Relaxed surfaces of LaTa3O9 (Pnma)

Miller indices refer to the conventional cell with roughly a = 6.5 Å, b = 7.6 Å, c = 12.6 Å. A slab's termination, or an adsorbate's site, needn't be the most stable one. Unless it was free, the lattice is the bulk crystal's, which may come from another functional.

A (001) slab (8 La, 72 O and 24 Ta atoms), relaxed in r2SCAN with the first 52 atoms held:
104
Lattice="10.1224 0 0 1.5452 10.0037 0 0 0 28.168" pbc="T T F"
O 3.97 0.944 10.414
O 7.211 3.723 10.414
O 9.804 5.946 10.414
O 2.923 8.725 10.414
O 1.186 1.569 10.7
La 9.645 3.508 10.666
O 7.019 6.57 10.7
La 5.356 8.51 10.666
Ta 0 0 10.955
Ta 2.917 2.501 10.955
Ta 5.834 5.002 10.955
Ta 8.751 7.503 10.955
La 6.311 1.494 11.244
O 4.648 3.433 11.21
La 2.022 6.496 11.244
O 10.482 8.435 11.21
O 8.745 1.279 11.496
O 1.863 4.058 11.496
O 4.456 6.281 11.496
O 7.697 9.06 11.496
O 0.307 0.028 12.916
O 2.842 2.202 12.916
O 6.14 5.03 12.916
O 8.676 7.204 12.916
O 4.775 0.535 13.031
O 7.493 2.865 13.031
O 10.609 5.537 13.031
O 3.205 7.867 13.031
O 10.259 2.792 13.228
O 5.971 7.794 13.228
O 7.404 0.219 13.512
O 3.115 5.221 13.512
Ta 8.929 1.417 13.666
Ta 1.698 3.896 13.666
Ta 4.641 6.419 13.666
Ta 7.532 8.898 13.666
Ta 3.842 1.395 14.508
Ta 6.785 3.918 14.508
Ta 9.676 6.397 14.508
Ta 2.496 8.92 14.508
O 5.26 2.72 14.662
O 11.093 7.722 14.662
O 2.281 0.291 14.946
O 8.115 5.293 14.946
O 9.637 0.365 15.143
O 2.631 3.036 15.143
O 5.349 5.366 15.143
O 8.464 8.038 15.143
O 8.285 2.529 15.258
O 10.821 4.703 15.258
O 3.996 7.531 15.258
O 6.532 9.705 15.258
O 8.082 2.347 6.55
O 6.747 9.881 6.548
O 3.59 4.671 6.704
O 9.17 7.042 6.718
O 1.94 9.521 6.718
O 3.442 1.96 6.862
O 6.299 4.407 6.865
O 0.718 2.212 7.094
O 6.456 7.132 7.087
O 9.348 9.757 7.131
Ta 2.238 3.402 7.342
Ta 5.04 5.8 7.342
Ta 9.281 0.993 7.392
O 0.99 4.905 7.436
Ta 7.885 8.474 7.391
O 3.763 7.279 7.451
Ta 4.403 0.766 7.967
Ta 7.326 3.27 7.969
Ta 9.922 6.171 8.17
Ta 2.686 8.649 8.172
O 8.623 4.716 8.411
O 4.315 9.718 8.408
O 5.834 2.052 8.557
O 1.428 7.191 8.752
O 8.684 2.087 8.923
O 6.9 9.238 8.921
O 8.831 7.791 9.019
O 11.368 9.964 9.02
O 2.62 3.286 9.141
O 5.1 5.406 9.141
O 9.756 6.521 16.629
O 2.362 8.86 16.63
O 3.992 1.602 16.676
O 6.559 3.803 16.675
La 4.04 4.143 16.796
La 10.113 8.866 16.892
La 1.591 1.18 17.148
Ta 8.038 2.491 17.148
O 2.479 5.963 17.142
La 7.34 6.112 17.147
Ta 6.607 9.944 17.148
O 6.594 1.164 17.539
Ta 10.874 5.049 17.572
Ta 3.646 7.53 17.572
O 9.31 1.217 17.675
O 8.96 4.033 17.711
O 7.673 8.492 17.675
O 4.942 9.267 17.711
O 1.78 3.405 17.81
O 5.114 6.263 17.811
O 10.581 5.798 19.117
O 2.952 7.934 19.118

A (001) slab (8 La, 72 O and 24 Ta atoms), relaxed in r2SCAN with the first 22 atoms held:
104
Lattice="10.1224 0 0 1.5452 10.0037 0 0 0 28.168" pbc="T T F"
O 10.581 5.798 6.55
O 2.952 7.934 6.549
O 1.78 3.405 7.857
O 5.114 6.263 7.857
O 9.31 1.217 7.992
O 8.96 4.033 7.956
O 7.673 8.492 7.992
O 4.942 9.267 7.957
O 6.594 1.164 8.128
Ta 10.874 5.049 8.096
Ta 3.646 7.53 8.095
La 1.591 1.18 8.519
Ta 8.038 2.491 8.519
O 2.479 5.963 8.525
La 7.34 6.112 8.521
Ta 6.607 9.944 8.519
La 10.113 8.866 8.775
La 4.04 4.143 8.871
O 3.992 1.602 8.992
O 6.559 3.803 8.992
O 9.756 6.521 9.039
O 2.362 8.86 9.038
O 8.189 2.44 10.399
O 10.822 4.739 10.381
O 3.961 7.536 10.38
O 6.634 9.786 10.399
O 9.827 0.48 10.489
O 2.492 2.869 10.503
O 5.535 5.478 10.504
O 8.32 7.867 10.49
O 2.391 0.216 10.809
O 8.173 5.173 10.809
O 10.97 7.866 10.922
O 5.184 2.808 11.058
Ta 9.731 6.347 11.095
Ta 2.538 8.858 11.094
Ta 3.866 1.398 11.204
Ta 6.779 3.896 11.205
O 7.476 0.135 11.903
Ta 1.648 3.944 11.921
Ta 4.601 6.477 11.922
Ta 8.988 1.326 12.02
O 3.237 5.079 11.964
Ta 7.612 8.826 12.021
O 10.205 2.812 12.396
O 5.959 7.851 12.397
O 10.747 5.654 12.592
O 3.066 7.748 12.591
O 0.369 0.009 12.717
O 4.813 0.499 12.697
O 7.524 2.823 12.697
O 8.687 7.141 12.718
O 2.887 2.211 12.791
O 6.126 4.988 12.791
O 1.735 4.04 14.028
O 4.493 6.404 14.027
O 8.746 1.105 14.107
O 7.868 9.032 14.107
O 10.6 8.298 14.386
La 2.098 6.407 14.47
La 6.317 1.487 14.641
O 4.576 3.517 14.559
Ta 2.869 2.535 14.696
Ta 5.806 5.053 14.695
Ta 8.864 7.38 14.671
Ta 1.648 9.872 14.671
La 9.535 3.416 14.825
La 5.465 8.604 14.833
O 1.183 1.515 14.924
O 7.074 6.565 14.923
O 9.894 5.811 15.285
O 3.043 8.615 15.283
O 3.918 1.098 15.449
O 7.067 3.799 15.451
O 2.373 3.537 16.399
O 4.896 5.705 16.398
O 8.564 2.007 16.61
O 8.896 7.758 16.577
O 7.009 9.351 16.61
O 11.395 9.902 16.576
O 1.495 7.111 16.941
O 5.825 2.06 17.127
O 8.727 4.647 17.265
O 4.375 9.585 17.262
Ta 9.957 6.129 17.539
Ta 2.719 8.6 17.539
Ta 4.372 0.765 17.658
Ta 7.326 3.299 17.657
Ta 9.269 0.998 18.163
Ta 2.162 3.485 18.228
Ta 4.981 5.904 18.227
Ta 7.903 8.504 18.164
O 0.662 2.241 18.387
O 6.435 7.193 18.386
O 0.947 4.976 18.523
O 3.687 7.325 18.525
O 9.345 9.764 18.468
O 3.347 1.998 18.633
O 6.262 4.499 18.632
O 3.598 4.66 18.796
O 9.121 7.06 18.904
O 1.927 9.57 18.902
O 8.106 2.354 19.05
O 6.733 9.855 19.05

A (001) slab with H added as an adsorbate (1 H, 8 La, 72 O and 24 Ta atoms, net moment 1 μB), relaxed in r2SCAN with the first 22 atoms held:
105
Lattice="10.1224 0 0 1.5452 10.0037 0 0 0 28.168" pbc="T T F"
O 10.581 5.798 6.55
O 2.952 7.934 6.549
O 1.78 3.405 7.857
O 5.114 6.263 7.857
O 9.31 1.217 7.992
O 8.96 4.033 7.956
O 7.673 8.492 7.992
O 4.942 9.267 7.957
O 6.594 1.164 8.128
Ta 10.874 5.049 8.096
Ta 3.646 7.53 8.095
La 1.591 1.18 8.519
Ta 8.038 2.491 8.519
O 2.479 5.963 8.525
La 7.34 6.112 8.521
Ta 6.607 9.944 8.519
La 10.113 8.866 8.775
La 4.04 4.143 8.871
O 3.992 1.602 8.992
O 6.559 3.803 8.992
O 9.756 6.521 9.039
O 2.362 8.86 9.038
O 8.203 2.452 10.4
O 10.833 4.751 10.397
O 3.947 7.525 10.397
O 6.621 9.775 10.4
O 9.722 0.409 10.499
O 2.527 2.909 10.497
O 5.49 5.451 10.496
O 8.408 7.961 10.499
O 2.313 0.26 10.79
O 8.141 5.257 10.791
O 11.03 7.796 10.952
O 5.231 2.753 11.147
Ta 9.725 6.347 11.11
Ta 2.539 8.865 11.11
Ta 3.847 1.407 11.198
Ta 6.773 3.916 11.198
Ta 1.657 3.944 11.931
Ta 4.6 6.468 11.931
O 7.362 0.268 12.019
Ta 8.98 1.325 12.022
O 3.186 5.139 12.014
Ta 7.616 8.834 12.023
O 10.259 2.755 12.37
O 6.008 7.789 12.37
O 10.641 5.57 12.643
O 3.168 7.841 12.643
O 4.7 0.41 12.713
O 7.628 2.921 12.713
O 8.715 7.211 12.738
O 1.839 9.995 12.738
O 2.921 2.251 12.792
O 6.08 4.96 12.791
O 1.739 4.052 14.056
O 4.481 6.403 14.056
O 8.713 1.151 14.152
O 7.829 9.072 14.152
La 6.255 1.56 14.391
O 10.59 8.31 14.414
La 2.059 6.454 14.472
O 4.559 3.538 14.629
Ta 2.863 2.553 14.708
La 9.512 3.497 14.687
Ta 5.791 5.063 14.708
Ta 8.816 7.439 14.714
La 5.389 8.641 14.687
Ta 1.599 9.93 14.714
O 1.172 1.501 14.91
O 7.089 6.574 14.91
O 9.864 5.854 15.357
O 3.005 8.652 15.357
O 3.936 1.083 15.461
O 7.08 3.779 15.461
O 2.354 3.523 16.457
O 4.911 5.715 16.457
O 8.885 7.85 16.631
O 11.304 9.924 16.631
O 8.894 2.234 16.674
O 6.731 9.058 16.674
O 5.983 1.877 17.007
O 1.495 7.112 16.971
O 8.562 4.814 17.368
O 4.232 9.78 17.367
Ta 9.938 6.16 17.546
Ta 2.691 8.627 17.546
Ta 4.378 0.752 17.562
Ta 7.339 3.291 17.562
Ta 9.414 1.118 18.2
Ta 7.754 8.374 18.2
Ta 2.205 3.505 18.273
Ta 4.951 5.86 18.273
O 0.889 4.923 18.471
O 3.75 7.376 18.471
O 3.52 2.09 18.558
O 0.778 2.199 18.638
O 6.148 4.343 18.558
O 6.459 7.07 18.638
O 9.26 9.86 18.63
O 3.528 4.74 18.922
O 9.155 7.132 18.933
O 1.85 9.548 18.933
O 8.088 2.319 19.019
O 6.77 9.869 19.019
H 7.18 0.48 19.143

A (001) slab with H added as an adsorbate (1 H, 8 La, 72 O and 24 Ta atoms, net moment 1 μB), relaxed in r2SCAN with the first 22 atoms held:
105
Lattice="10.1224 0 0 1.5452 10.0037 0 0 0 28.168" pbc="T T F"
O 10.581 5.798 6.55
O 2.952 7.934 6.549
O 1.78 3.405 7.857
O 5.114 6.263 7.857
O 9.31 1.217 7.992
O 8.96 4.033 7.956
O 7.673 8.492 7.992
O 4.942 9.267 7.957
O 6.594 1.164 8.128
Ta 10.874 5.049 8.096
Ta 3.646 7.53 8.095
La 1.591 1.18 8.519
Ta 8.038 2.491 8.519
O 2.479 5.963 8.525
La 7.34 6.112 8.521
Ta 6.607 9.944 8.519
La 10.113 8.866 8.775
La 4.04 4.143 8.871
O 3.992 1.602 8.992
O 6.559 3.803 8.992
O 9.756 6.521 9.039
O 2.362 8.86 9.038
O 8.199 2.45 10.401
O 10.831 4.746 10.397
O 3.945 7.522 10.398
O 6.623 9.78 10.401
O 9.748 0.431 10.495
O 2.513 2.899 10.496
O 5.501 5.46 10.494
O 8.383 7.941 10.491
O 2.327 0.248 10.799
O 8.151 5.238 10.793
O 11.012 7.817 10.944
O 5.217 2.772 11.126
Ta 9.729 6.346 11.104
Ta 2.541 8.862 11.108
Ta 3.847 1.41 11.199
Ta 6.772 3.912 11.195
Ta 1.654 3.941 11.934
Ta 4.6 6.464 11.933
O 7.389 0.237 11.998
Ta 8.982 1.325 12.019
O 3.197 5.122 12.01
Ta 7.614 8.833 12.016
O 10.243 2.767 12.386
O 5.996 7.804 12.378
O 10.671 5.594 12.634
O 3.148 7.822 12.641
O 4.724 0.432 12.714
O 7.601 2.896 12.712
O 8.71 7.201 12.723
O 1.849 9.995 12.733
O 2.917 2.252 12.787
O 6.088 4.968 12.781
O 1.729 4.045 14.061
O 4.484 6.397 14.056
O 7.844 9.065 14.149
O 8.718 1.135 14.157
La 6.257 1.553 14.436
O 10.606 8.29 14.408
La 2.071 6.435 14.477
O 4.569 3.545 14.623
Ta 2.877 2.554 14.707
La 9.516 3.46 14.726
Ta 5.814 5.059 14.699
Ta 8.837 7.424 14.689
La 5.416 8.624 14.705
Ta 1.618 9.926 14.703
O 1.173 1.501 14.918
O 7.098 6.577 14.879
O 9.867 5.836 15.355
O 3.02 8.643 15.381
O 3.924 1.084 15.47
O 7.084 3.777 15.46
O 2.417 3.556 16.459
O 4.998 5.776 16.458
O 8.842 7.806 16.609
O 11.308 9.905 16.61
O 8.819 2.192 16.71
O 6.75 9.134 16.686
O 5.921 1.95 17.043
O 1.473 7.105 17.016
O 8.503 4.846 17.369
O 4.201 9.829 17.412
Ta 9.906 6.179 17.541
Ta 2.683 8.656 17.542
Ta 4.373 0.793 17.603
Ta 7.318 3.328 17.616
Ta 9.156 0.961 18.206
Ta 7.811 8.476 18.203
Ta 2.263 3.601 18.272
Ta 5.029 5.946 18.271
O 0.795 4.824 18.43
O 9.263 9.815 18.416
O 3.748 7.404 18.454
O 3.453 2.098 18.63
O 6.107 4.37 18.618
O 6.485 7.128 18.661
O 0.838 2.099 18.779
O 3.523 4.823 18.894
O 9.165 7.155 18.937
O 1.839 9.584 18.951
O 6.735 9.898 19.039
H 1.388 1.368 19.102
O 8.097 2.387 19.053

A (001) slab with H added as an adsorbate (1 H, 8 La, 72 O and 24 Ta atoms, net moment 1 μB), relaxed in r2SCAN with the first 22 atoms held:
105
Lattice="10.1224 0 0 1.5452 10.0037 0 0 0 28.168" pbc="T T F"
O 10.581 5.798 6.55
O 2.952 7.934 6.549
O 1.78 3.405 7.857
O 5.114 6.263 7.857
O 9.31 1.217 7.992
O 8.96 4.033 7.956
O 7.673 8.492 7.992
O 4.942 9.267 7.957
O 6.594 1.164 8.128
Ta 10.874 5.049 8.096
Ta 3.646 7.53 8.095
La 1.591 1.18 8.519
Ta 8.038 2.491 8.519
O 2.479 5.963 8.525
La 7.34 6.112 8.521
Ta 6.607 9.944 8.519
La 10.113 8.866 8.775
La 4.04 4.143 8.871
O 3.992 1.602 8.992
O 6.559 3.803 8.992
O 9.756 6.521 9.039
O 2.362 8.86 9.038
O 8.193 2.449 10.402
O 10.831 4.746 10.391
O 3.952 7.527 10.391
O 6.626 9.784 10.403
O 9.773 0.45 10.491
O 2.501 2.889 10.498
O 5.515 5.473 10.498
O 8.36 7.917 10.491
O 2.346 0.239 10.801
O 8.157 5.221 10.801
O 10.995 7.837 10.938
O 5.195 2.795 11.103
Ta 9.727 6.345 11.098
Ta 2.541 8.862 11.098
Ta 3.853 1.41 11.204
Ta 6.769 3.91 11.203
Ta 1.654 3.942 11.93
Ta 4.603 6.471 11.93
O 7.416 0.206 11.96
Ta 8.979 1.329 12.015
O 3.206 5.116 12
Ta 7.612 8.836 12.016
O 10.228 2.784 12.394
O 5.983 7.824 12.394
O 10.685 5.608 12.622
O 3.123 7.803 12.622
O 0.327 0 12.723
O 4.756 0.462 12.717
O 7.568 2.874 12.717
O 8.7 7.179 12.723
O 2.915 2.248 12.791
O 6.085 4.966 12.791
O 8.719 1.12 14.132
O 1.731 4.048 14.051
O 4.487 6.411 14.051
O 7.859 9.061 14.132
O 10.602 8.295 14.394
La 6.276 1.535 14.515
La 2.075 6.435 14.454
Ta 2.863 2.548 14.707
O 4.547 3.552 14.664
Ta 5.796 5.063 14.707
Ta 8.834 7.409 14.675
Ta 1.625 9.907 14.675
La 9.527 3.445 14.752
La 5.438 8.617 14.753
O 1.149 1.509 14.915
O 7.084 6.599 14.915
O 9.865 5.827 15.336
O 3.032 8.648 15.336
O 3.9 1.088 15.493
O 7.081 3.815 15.493
O 2.263 3.505 16.46
O 4.941 5.801 16.459
O 8.671 2.076 16.647
O 8.911 7.793 16.609
O 6.921 9.256 16.647
O 11.356 9.89 16.609
O 1.486 7.122 16.934
O 5.883 1.994 17.088
O 8.696 4.706 17.383
O 4.318 9.633 17.382
Ta 9.948 6.168 17.533
Ta 2.682 8.618 17.532
Ta 4.372 0.771 17.625
Ta 7.322 3.3 17.625
Ta 9.232 0.987 18.182
Ta 7.912 8.532 18.182
Ta 2.04 3.435 18.263
Ta 5.044 6.011 18.262
O 0.659 2.214 18.531
O 1.031 5.036 18.517
O 6.461 7.189 18.53
O 3.616 7.255 18.516
O 9.318 9.792 18.49
O 3.437 2.106 18.603
O 6.147 4.427 18.602
O 9.137 7.102 18.924
O 1.882 9.562 18.924
O 8.077 2.352 19.048
O 6.738 9.884 19.048
O 3.646 4.605 19.114
H 4.251 3.902 19.395

A (001) slab with H added as an adsorbate (1 H, 8 La, 72 O and 24 Ta atoms, net moment 1 μB), relaxed in r2SCAN with the first 22 atoms held:
105
Lattice="10.1224 0 0 1.5452 10.0037 0 0 0 28.168" pbc="T T F"
O 10.581 5.798 6.55
O 2.952 7.934 6.549
O 1.78 3.405 7.857
O 5.114 6.263 7.857
O 9.31 1.217 7.992
O 8.96 4.033 7.956
O 7.673 8.492 7.992
O 4.942 9.267 7.957
O 6.594 1.164 8.128
Ta 10.874 5.049 8.096
Ta 3.646 7.53 8.095
La 1.591 1.18 8.519
Ta 8.038 2.491 8.519
O 2.479 5.963 8.525
La 7.34 6.112 8.521
Ta 6.607 9.944 8.519
La 10.113 8.866 8.775
La 4.04 4.143 8.871
O 3.992 1.602 8.992
O 6.559 3.803 8.992
O 9.756 6.521 9.039
O 2.362 8.86 9.038
O 8.196 2.449 10.398
O 10.845 4.761 10.4
O 3.953 7.525 10.401
O 6.619 9.773 10.401
O 9.741 0.422 10.482
O 2.52 2.907 10.489
O 5.497 5.466 10.503
O 8.374 7.929 10.499
O 2.32 0.255 10.811
O 8.152 5.232 10.782
O 11.008 7.81 10.95
O 5.221 2.778 11.122
Ta 9.725 6.347 11.11
Ta 2.543 8.86 11.104
Ta 3.85 1.409 11.204
Ta 6.768 3.917 11.195
Ta 1.669 3.942 11.931
Ta 4.601 6.476 11.946
O 7.387 0.23 11.986
Ta 8.973 1.317 12.004
O 3.196 5.134 12.025
Ta 7.608 8.829 12.024
O 10.258 2.752 12.359
O 5.982 7.818 12.403
O 3.138 7.811 12.639
O 4.735 0.443 12.715
O 7.609 2.905 12.706
O 10.633 5.564 12.651
O 8.697 7.192 12.735
O 1.833 9.982 12.719
O 2.927 2.268 12.782
O 6.092 4.987 12.787
O 8.716 1.142 14.14
O 1.742 4.055 14.061
O 4.474 6.402 14.102
O 7.846 9.068 14.147
O 10.589 8.293 14.424
La 6.261 1.551 14.459
La 2.056 6.443 14.477
O 4.589 3.543 14.617
La 9.521 3.481 14.624
Ta 2.877 2.552 14.714
Ta 5.809 5.062 14.706
Ta 8.826 7.427 14.709
Ta 1.62 9.934 14.683
La 5.43 8.641 14.755
O 1.182 1.504 14.866
O 7.069 6.607 14.908
O 7.124 3.796 15.419
O 9.831 5.815 15.391
O 3.008 8.654 15.356
O 3.934 1.092 15.46
O 2.4 3.492 16.469
O 5.06 5.654 16.524
O 8.851 7.827 16.611
O 11.358 9.989 16.615
O 8.773 2.231 16.669
O 6.83 9.221 16.687
O 1.444 7.167 17
O 5.884 2.04 17.074
O 4.228 9.809 17.378
O 8.371 4.925 17.477
Ta 2.649 8.686 17.525
Ta 4.351 0.798 17.628
Ta 7.387 3.298 17.553
Ta 9.893 6.202 17.563
Ta 9.309 1.058 18.229
Ta 7.891 8.563 18.223
Ta 2.183 3.504 18.282
Ta 4.981 5.99 18.313
O 0.827 4.912 18.41
O 3.731 7.4 18.414
O 9.292 9.851 18.422
O 0.744 2.195 18.558
O 6.484 7.108 18.624
O 3.515 2.131 18.68
O 6.04 4.253 18.851
O 3.516 4.784 18.894
O 8.104 2.395 19.035
O 9.172 7.186 18.961
O 1.832 9.555 18.956
O 6.704 9.902 19.062
H 5.391 3.629 19.21

A (001) slab with H added as an adsorbate (1 H, 8 La, 72 O and 24 Ta atoms, net moment 1 μB), relaxed in r2SCAN with the first 22 atoms held:
105
Lattice="10.1224 0 0 1.5452 10.0037 0 0 0 28.168" pbc="T T F"
O 10.581 5.798 6.55
O 2.952 7.934 6.549
O 1.78 3.405 7.857
O 5.114 6.263 7.857
O 9.31 1.217 7.992
O 8.96 4.033 7.956
O 7.673 8.492 7.992
O 4.942 9.267 7.957
O 6.594 1.164 8.128
Ta 10.874 5.049 8.096
Ta 3.646 7.53 8.095
La 1.591 1.18 8.519
Ta 8.038 2.491 8.519
O 2.479 5.963 8.525
La 7.34 6.112 8.521
Ta 6.607 9.944 8.519
La 10.113 8.866 8.775
La 4.04 4.143 8.871
O 3.992 1.602 8.992
O 6.559 3.803 8.992
O 9.756 6.521 9.039
O 2.362 8.86 9.038
O 8.211 2.461 10.402
O 10.828 4.746 10.402
O 3.953 7.531 10.401
O 6.611 9.768 10.402
O 9.665 0.364 10.501
O 2.569 2.943 10.512
O 5.452 5.414 10.512
O 8.463 8.011 10.502
O 2.285 0.292 10.782
O 8.114 5.289 10.782
O 11.078 7.74 10.98
Ta 9.722 6.347 11.114
Ta 2.54 8.868 11.114
Ta 3.848 1.405 11.207
O 5.272 2.707 11.177
Ta 6.775 3.915 11.207
Ta 1.651 3.946 11.938
Ta 4.599 6.475 11.936
Ta 8.977 1.318 12.027
Ta 7.624 8.836 12.027
O 7.311 0.328 12.055
O 3.132 5.202 12.063
O 10.278 2.726 12.354
O 6.032 7.766 12.353
O 4.667 0.382 12.73
O 7.661 2.949 12.73
O 10.576 5.527 12.662
O 8.719 7.226 12.725
O 3.218 7.899 12.661
O 1.821 9.991 12.724
O 2.947 2.269 12.803
O 6.059 4.937 12.805
O 1.729 4.049 14.049
O 4.486 6.414 14.046
O 8.721 1.142 14.154
O 7.836 9.061 14.154
La 6.266 1.547 14.338
O 10.61 8.284 14.41
La 2.073 6.438 14.451
Ta 2.857 2.557 14.723
La 9.519 3.478 14.68
O 4.548 3.551 14.674
Ta 5.782 5.069 14.724
Ta 8.833 7.41 14.715
La 5.404 8.63 14.678
Ta 1.622 9.906 14.714
O 1.193 1.48 14.869
O 7.102 6.551 14.873
O 9.867 5.838 15.383
O 3.02 8.646 15.384
O 3.937 1.116 15.516
O 7.047 3.784 15.515
O 2.261 3.524 16.438
O 4.905 5.807 16.433
O 8.823 7.826 16.605
O 11.335 9.977 16.605
O 8.858 2.278 16.679
O 6.687 9.098 16.681
O 1.467 7.144 16.972
O 6.108 1.728 17.082
O 8.491 4.952 17.437
O 4.101 9.877 17.438
H 6.708 1.032 17.522
Ta 4.222 0.713 17.612
Ta 7.401 3.438 17.61
Ta 9.933 6.25 17.583
Ta 2.602 8.645 17.586
Ta 9.28 1.099 18.204
Ta 7.781 8.492 18.206
Ta 2.135 3.517 18.262
Ta 4.937 5.925 18.261
O 9.166 9.966 18.253
O 3.556 2.202 18.52
O 6.031 4.327 18.513
O 0.819 4.952 18.47
O 3.732 7.454 18.479
O 0.757 2.181 18.61
O 6.474 7.081 18.611
O 3.449 4.828 18.841
O 8.116 2.448 19.042
O 9.195 7.265 18.959
O 1.708 9.527 18.96
O 6.632 9.853 19.045

A (001) slab with H added as an adsorbate (1 H, 8 La, 72 O and 24 Ta atoms, net moment 1 μB), relaxed in r2SCAN with the first 30 atoms held:
105
Lattice="10.1224 0 0 1.5452 10.0037 0 0 0 28.168" pbc="T T F"
O 6.747 9.881 6.549
O 8.082 2.347 6.55
O 3.59 4.671 6.705
O 9.17 7.042 6.719
O 1.94 9.521 6.719
O 3.442 1.96 6.863
O 6.299 4.407 6.865
O 0.718 2.212 7.095
O 6.456 7.132 7.087
O 9.348 9.757 7.132
Ta 2.238 3.402 7.343
Ta 5.04 5.8 7.343
Ta 9.281 0.993 7.393
O 0.99 4.905 7.437
Ta 7.885 8.474 7.392
O 3.763 7.279 7.452
Ta 4.403 0.766 7.967
Ta 7.326 3.27 7.97
Ta 9.922 6.171 8.17
Ta 2.686 8.649 8.173
O 8.623 4.716 8.411
O 4.315 9.718 8.409
O 5.834 2.052 8.558
O 1.428 7.191 8.753
O 8.684 2.087 8.923
O 6.9 9.238 8.922
O 8.831 7.791 9.019
O 11.368 9.964 9.02
O 2.62 3.286 9.142
O 5.1 5.406 9.142
O 3.967 1.031 10.297
O 7.129 3.742 10.301
O 9.865 5.847 10.364
O 3.015 8.657 10.372
O 1.182 1.565 10.741
La 9.564 3.442 10.739
O 7.026 6.568 10.749
La 5.44 8.589 10.755
Ta 2.897 2.505 10.94
Ta 5.832 5.021 10.936
Ta 8.826 7.427 10.966
Ta 1.604 9.921 10.966
La 6.278 1.532 11.074
O 4.63 3.454 11.163
La 2.03 6.494 11.161
O 10.527 8.385 11.193
O 8.711 1.167 11.556
O 1.812 4.089 11.566
O 4.438 6.343 11.574
O 7.816 9.07 11.558
O 0.303 0.007 12.934
O 2.868 2.22 12.875
O 6.095 5.013 12.885
O 8.7 7.202 12.937
O 4.867 0.539 13.016
O 7.459 2.779 13.019
O 10.751 5.671 13.046
O 3.08 7.754 13.082
O 10.177 2.858 13.243
O 5.921 7.88 13.271
Ta 8.956 1.367 13.61
Ta 7.593 8.849 13.615
Ta 1.621 3.969 13.676
Ta 4.593 6.489 13.68
O 3.26 5.056 13.844
O 7.532 0.071 13.911
Ta 3.842 1.422 14.439
Ta 6.749 3.927 14.449
O 5.106 2.892 14.584
Ta 9.746 6.354 14.575
Ta 2.513 8.876 14.575
O 10.914 7.934 14.673
O 2.415 0.173 14.804
O 8.208 5.148 14.797
O 2.37 2.828 15.121
O 5.589 5.596 15.133
O 9.897 0.585 15.165
O 8.23 7.805 15.176
O 8.124 2.444 15.313
O 10.855 4.797 15.266
O 3.883 7.514 15.331
O 6.651 9.845 15.314
La 3.919 4.238 16.495
O 3.919 1.685 16.631
O 6.47 3.879 16.63
La 9.907 9.101 16.605
O 9.775 6.594 16.672
O 2.277 8.892 16.659
La 1.451 1.331 16.929
La 7.273 6.244 16.928
O 2.418 6.062 17.116
Ta 4.976 0.058 17.172
Ta 7.925 2.595 17.174
Ta 3.615 7.584 17.495
O 6.484 1.277 17.61
O 9.193 1.292 17.651
O 1.741 3.518 17.743
O 8.934 4.15 17.706
Ta 10.819 5.131 17.656
O 5.032 6.366 17.702
O 7.606 8.603 17.651
O 4.817 9.282 17.7
O 2.809 7.716 19.197
O 10.823 5.868 19.25
H 2.078 7.118 19.474

A (001) slab (8 La, 72 O and 24 Ta atoms), relaxed in r2SCAN with the first 30 atoms held:
104
Lattice="10.1224 0 0 1.5452 10.0037 0 0 0 28.168" pbc="T T F"
O 6.747 9.881 6.549
O 8.082 2.347 6.55
O 3.59 4.671 6.705
O 9.17 7.042 6.719
O 1.94 9.521 6.719
O 3.442 1.96 6.863
O 6.299 4.407 6.865
O 0.718 2.212 7.095
O 6.456 7.132 7.087
O 9.348 9.757 7.132
Ta 2.238 3.402 7.343
Ta 5.04 5.8 7.343
Ta 9.281 0.993 7.393
O 0.99 4.905 7.437
Ta 7.885 8.474 7.392
O 3.763 7.279 7.452
Ta 4.403 0.766 7.967
Ta 7.326 3.27 7.97
Ta 9.922 6.171 8.17
Ta 2.686 8.649 8.173
O 8.623 4.716 8.411
O 4.315 9.718 8.409
O 5.834 2.052 8.558
O 1.428 7.191 8.753
O 8.684 2.087 8.923
O 6.9 9.238 8.922
O 8.831 7.791 9.019
O 11.368 9.964 9.02
O 2.62 3.286 9.142
O 5.1 5.406 9.142
O 3.971 1.037 10.286
O 7.122 3.739 10.286
O 9.857 5.857 10.372
O 3.005 8.663 10.372
O 1.174 1.538 10.719
O 7.051 6.578 10.718
La 9.549 3.443 10.758
La 5.436 8.6 10.762
Ta 2.906 2.502 10.945
Ta 5.837 5.015 10.944
Ta 8.816 7.43 10.964
Ta 1.609 9.931 10.966
La 6.288 1.523 11.105
O 4.614 3.475 11.155
La 2.049 6.467 11.157
O 10.546 8.361 11.208
O 8.724 1.159 11.523
O 1.784 4.065 11.539
O 4.462 6.362 11.539
O 7.821 9.062 11.522
O 2.861 2.201 12.856
O 6.137 5.012 12.856
O 8.706 7.184 12.915
O 1.867 10 12.916
O 4.866 0.524 12.996
O 7.49 2.775 12.997
O 10.752 5.662 13.031
O 3.061 7.747 13.031
O 10.179 2.839 13.218
O 5.938 7.881 13.219
Ta 8.98 1.348 13.63
Ta 7.595 8.837 13.629
Ta 1.633 3.954 13.671
Ta 4.594 6.492 13.671
O 7.533 0.07 13.78
O 3.259 5.055 13.752
Ta 3.863 1.419 14.448
Ta 6.76 3.903 14.447
O 5.095 2.913 14.492
Ta 9.758 6.328 14.573
Ta 2.554 8.829 14.574
O 10.941 7.9 14.702
O 2.414 0.171 14.787
O 8.214 5.144 14.787
O 2.384 2.83 15.105
O 5.591 5.581 15.105
O 9.89 0.537 15.156
O 0.747 4.775 15.238
O 3.917 7.494 15.239
O 8.258 7.815 15.156
O 8.112 2.397 15.287
O 6.69 9.856 15.287
La 3.91 4.294 16.543
O 3.968 1.693 16.558
O 6.472 3.841 16.558
O 9.77 6.542 16.668
O 2.34 8.851 16.668
La 10.003 8.995 16.719
La 1.501 1.303 16.954
La 7.234 6.22 16.954
Ta 5.024 0.059 17.172
Ta 7.925 2.548 17.172
O 2.396 6.06 17.238
O 9.199 1.24 17.614
O 7.667 8.605 17.614
O 6.463 1.316 17.704
O 1.749 3.473 17.747
O 8.901 4.093 17.673
Ta 10.81 5.098 17.71
O 5.052 6.304 17.746
Ta 3.608 7.602 17.709
O 4.894 9.335 17.672
O 10.586 5.687 19.319
O 3.06 7.914 19.317
